Relaxed structures from a DFT study of Ga on As's site in InGaAs2 (P-4m2); In and Ga in alternate (001) planes (the real alloy is mostly random)

They can include metastable forms, forms that only their symmetry keeps from distorting, and reference structures, such as a clean host or a free molecule. Many lattices were held, and may come from another functional. Learned potentials proposed many of the starting structures, and made any amorphous part.

A supercell with the defect (107 As, 55 Ga and 54 In atoms), relaxed in r2SCAN:
216
Lattice="12.459 -12.459 0 12.459 12.459 0 0 0 17.7673" pbc="T T T"
In 8.6 -8.308 0.18
In 12.162 -8.309 0.177
As 16.585 -6.234 1.596
As 4.153 -2.075 1.605
As 8.308 -2.065 1.609
As 12.457 -2.066 1.609
As 16.612 -2.075 1.605
As 20.767 -2.087 1.61
As 4.124 2.083 1.595
As 8.299 2.085 1.603
As 12.466 2.085 1.603
As 16.641 2.083 1.595
As 8.3 6.222 1.604
As 12.466 6.222 1.604
As 16.64 6.225 1.596
As 12.457 10.372 1.61
As 12.438 -10.44 1.66
As 8.325 -6.173 1.659
As 12.44 -6.175 1.657
As 20.787 2.018 1.661
Ga 6.216 2.084 2.946
Ga 14.549 2.084 2.945
Ga 6.217 6.214 2.947
Ga 14.548 6.214 2.947
Ga 6.228 -6.224 2.982
Ga 10.383 -6.181 3.029
Ga 14.537 -6.224 2.981
Ga 6.229 -2.073 2.957
Ga 10.383 -2.062 2.966
Ga 14.536 -2.073 2.957
Ga 18.688 -2.089 2.958
Ga 22.842 2.017 3.035
Ga 2.078 2.064 2.982
Ga 10.383 2.084 2.954
Ga 18.687 2.064 2.982
Ga 10.383 6.214 2.955
Ga 10.382 10.36 2.967
Ga 14.536 10.37 2.958
As 10.382 -8.31 4.328
As 14.526 -8.309 4.32
As 18.68 -4.169 4.305
As 6.233 -4.142 4.323
As 14.532 -4.142 4.323
As 2.072 -0.017 4.324
As 6.221 0.009 4.304
As 10.383 0.016 4.315
As 14.544 0.009 4.303
As 18.693 -0.017 4.324
As 6.222 4.149 4.311
As 14.543 4.149 4.31
As 18.699 4.15 4.32
As 10.383 4.15 4.317
As 10.383 8.284 4.315
As 14.544 8.29 4.305
As 10.383 -4.109 4.363
As 22.842 -0.053 4.368
In 8.311 -8.305 5.938
In 12.454 -8.305 5.937
In 16.608 -8.305 5.922
In 4.154 -4.153 5.921
In 16.612 -4.153 5.921
In 8.295 -4.13 5.949
In 12.47 -4.13 5.949
In 4.153 0.004 5.92
In 8.297 0.02 5.912
In 12.468 0.02 5.912
In 16.612 0.004 5.92
In 8.3 4.154 5.92
In 12.465 4.155 5.92
In 16.617 4.154 5.921
In 8.298 8.289 5.914
In 12.468 8.289 5.914
In 20.753 -0.022 5.952
In 12.471 12.437 5.952
As 12.461 -10.387 7.535
As 8.304 -6.222 7.535
As 12.461 -6.222 7.535
As 16.611 -6.23 7.528
As 4.151 -2.074 7.519
As 16.613 -2.074 7.52
As 20.754 -2.108 7.539
As 8.295 -2.043 7.536
As 12.47 -2.043 7.536
As 4.152 2.078 7.528
As 8.301 2.085 7.534
As 12.464 2.085 7.534
As 16.613 2.078 7.528
As 20.763 2.072 7.535
As 8.301 6.224 7.535
As 12.464 6.224 7.535
As 16.612 6.229 7.528
As 12.47 10.351 7.539
Ga 10.383 -6.227 8.884
Ga 14.538 -6.232 8.883
Ga 6.214 -2.057 8.881
Ga 10.383 -2.052 8.874
Ga 14.55 -2.058 8.881
Ga 18.674 -2.101 8.885
Ga 2.079 2.071 8.884
Ga 6.223 2.078 8.887
Ga 10.382 2.079 8.884
Ga 14.542 2.078 8.887
Ga 18.686 2.071 8.884
Ga 22.841 2.068 8.885
Ga 6.222 6.22 8.888
Ga 10.382 6.22 8.885
Ga 14.543 6.22 8.888
Ga 18.686 6.226 8.883
Ga 10.382 10.352 8.878
Ga 14.55 10.358 8.885
As 10.383 -8.308 10.232
As 14.529 -8.31 10.236
As 6.209 -4.14 10.214
As 10.383 -4.13 10.209
As 14.555 -4.14 10.215
As 2.093 -0.019 10.218
As 10.382 0.014 10.247
As 18.671 -0.019 10.218
As 22.841 -0.026 10.213
As 6.218 4.15 10.246
As 10.382 4.15 10.244
As 14.547 4.15 10.246
As 18.696 4.149 10.236
As 10.382 8.285 10.25
As 18.672 -4.173 10.252
As 6.215 0.012 10.25
As 14.55 0.012 10.25
As 14.552 8.286 10.252
In 8.313 -8.304 11.85
In 8.293 -4.105 11.795
In 12.471 -4.106 11.797
In 8.297 0.025 11.849
In 12.468 0.025 11.849
In 20.754 -0.041 11.8
In 8.298 4.155 11.846
In 12.467 4.155 11.846
In 12.469 8.284 11.85
In 12.47 12.418 11.801
In 12.453 -8.303 11.85
In 16.595 -8.304 11.852
In 4.169 -4.164 11.866
In 16.596 -4.165 11.866
In 4.138 0.013 11.865
In 16.627 0.013 11.865
In 16.629 4.155 11.852
In 8.296 8.284 11.85
As 12.448 -10.432 13.393
As 8.313 -6.172 13.386
As 12.449 -6.173 13.388
As 8.305 -2.057 13.444
As 12.46 -2.057 13.444
As 20.765 -2.093 13.445
As 20.777 2.027 13.393
As 12.459 10.366 13.445
As 16.572 -6.243 13.482
As 4.153 -2.075 13.459
As 16.612 -2.076 13.459
As 4.116 2.092 13.479
As 8.293 2.093 13.468
As 12.472 2.093 13.468
As 16.649 2.092 13.479
As 8.292 6.216 13.469
As 12.472 6.216 13.469
As 16.651 6.216 13.481
Ga 14.465 -10.388 14.803
Ga 6.303 -6.229 14.802
Ga 10.38 -6.17 14.774
Ga 14.462 -6.229 14.803
Ga 18.662 -6.24 14.815
Ga 6.235 -2.075 14.803
Ga 14.53 -2.075 14.803
Ga 18.694 -2.086 14.804
Ga 10.382 -2.033 14.8
Ga 22.842 2.005 14.78
Ga 6.204 2.08 14.815
Ga 10.382 2.092 14.811
Ga 14.561 2.08 14.815
Ga 18.76 2.071 14.802
Ga 10.382 6.208 14.811
Ga 14.562 6.219 14.815
Ga 10.382 10.329 14.8
Ga 14.53 10.373 14.804
Ga 10.382 -8.309 15.857
As 10.383 -4.098 16.128
As 22.841 -0.064 16.131
As 14.265 -8.308 16.184
As 6.246 -4.152 16.159
As 14.519 -4.152 16.159
As 18.681 -4.159 16.163
As 2.059 -0.006 16.159
As 6.221 0 16.163
As 10.382 0.029 16.162
As 14.544 0 16.162
As 18.705 -0.006 16.158
As 10.383 4.15 16.178
As 14.625 4.15 16.182
As 6.14 4.15 16.182
As 18.96 4.151 16.184
As 10.382 8.271 16.164
As 14.543 8.3 16.163
In 16.447 -8.305 17.748
In 16.777 4.154 17.747
In 4.169 -4.15 17.762
In 16.596 -4.151 17.762
In 8.329 -4.133 17.756
In 12.436 -4.134 17.756
In 4.137 -0.001 17.761
In 8.302 0.008 17.764
In 12.463 0.008 17.764
In 16.628 -0.001 17.761
In 20.787 -0.02 17.757
In 24.895 -0.02 17.757
In 8.264 4.154 17.758
In 12.502 4.154 17.758
In 8.302 8.298 17.765
In 12.463 8.298 17.765
